Relaxed surfaces of Cs2NaPt3RhTe6 (R-3m)

Miller indices refer to the conventional cell with roughly a = 8.0 Å, c = 21.3 Å. A slab's termination, or an adsorbate's site, needn't be the most stable one. Unless it was free, the lattice is the bulk crystal's, which may come from another functional.

A (0001) slab (8 Cs, 4 Na, 12 Pt, 4 Rh and 24 Te atoms), relaxed in r2SCAN+rVV10:
52
Lattice="7.9922 0 0 0 13.843 0 0 0 30.6318" pbc="T T F"
Na 0 13.833 8.575
Cs 0 4.752 9.202
Cs 3.996 11.385 9.216
Te 2.005 1.165 10.421
Te 5.987 1.165 10.421
Te 0 11.511 10.43
Te 3.996 4.654 10.462
Te 2.025 8.046 10.475
Te 5.967 8.046 10.475
Pt 0 2.296 11.711
Pt 1.989 12.696 11.704
Pt 6.003 12.696 11.704
Rh 3.996 2.324 11.761
Pt 2.008 5.764 11.78
Pt 5.984 5.764 11.78
Rh 0 9.205 11.786
Pt 3.996 9.211 11.779
Te 1.953 3.459 13.046
Te 6.04 3.459 13.046
Te 3.996 13.779 13.027
Te 0 6.881 13.068
Te 2.034 10.426 13.055
Te 5.958 10.426 13.055
Cs 0 13.841 14.425
Cs 3.996 6.919 14.452
Na 0 4.622 15.324
Na 3.996 11.528 15.308
Cs 3.996 2.309 16.207
Cs 0 9.231 16.18
Te 0 2.371 17.604
Te 1.962 5.724 17.577
Te 6.031 5.724 17.577
Te 3.996 9.269 17.563
Te 2.044 12.691 17.585
Te 5.949 12.691 17.585
Rh 3.996 6.945 18.846
Pt 3.996 0.012 18.921
Pt 2.007 3.454 18.928
Pt 5.985 3.454 18.928
Pt 0 6.939 18.853
Pt 1.988 10.386 18.852
Pt 6.004 10.386 18.852
Rh 0 13.826 18.871
Te 1.991 1.142 20.211
Te 6.001 1.142 20.211
Te 3.996 4.639 20.202
Te 1.971 8.104 20.157
Te 6.021 8.104 20.157
Te 0 11.496 20.17
Cs 0 4.765 21.415
Cs 3.996 11.398 21.43
Na 3.996 2.317 22.057

A (0001) slab (4 Cs, 2 Na, 6 Pt, 2 Rh and 12 Te atoms), relaxed in r2SCAN+rVV10 with the first 6 atoms held:
26
Lattice="7.9922 0 0 -3.9961 6.9215 0 0 0 29.7512" pbc="T T F"
Te -1.963 3.481 13.048
Te 1.963 3.481 13.048
Te 0 6.88 13.048
Cs 0 0 14.435
Na 0 4.614 15.316
Cs 3.996 2.307 16.196
Na 0 0 8.549
Cs 0 4.614 9.252
Te 1.995 1.152 10.434
Te 5.998 1.152 10.434
Te 3.996 4.618 10.434
Pt 0 2.305 11.727
Rh 3.996 2.307 11.749
Pt -2 5.769 11.727
Pt 2 5.769 11.727
Te 0 2.352 17.48
Te -1.959 5.746 17.48
Te 1.959 5.746 17.48
Rh 0 0 18.738
Pt 3.996 0.011 18.777
Pt 2.008 3.455 18.777
Pt 5.984 3.455 18.777
Te 2.017 1.164 20.074
Te 5.975 1.164 20.074
Te 3.996 4.593 20.074
Cs 0 4.614 21.391
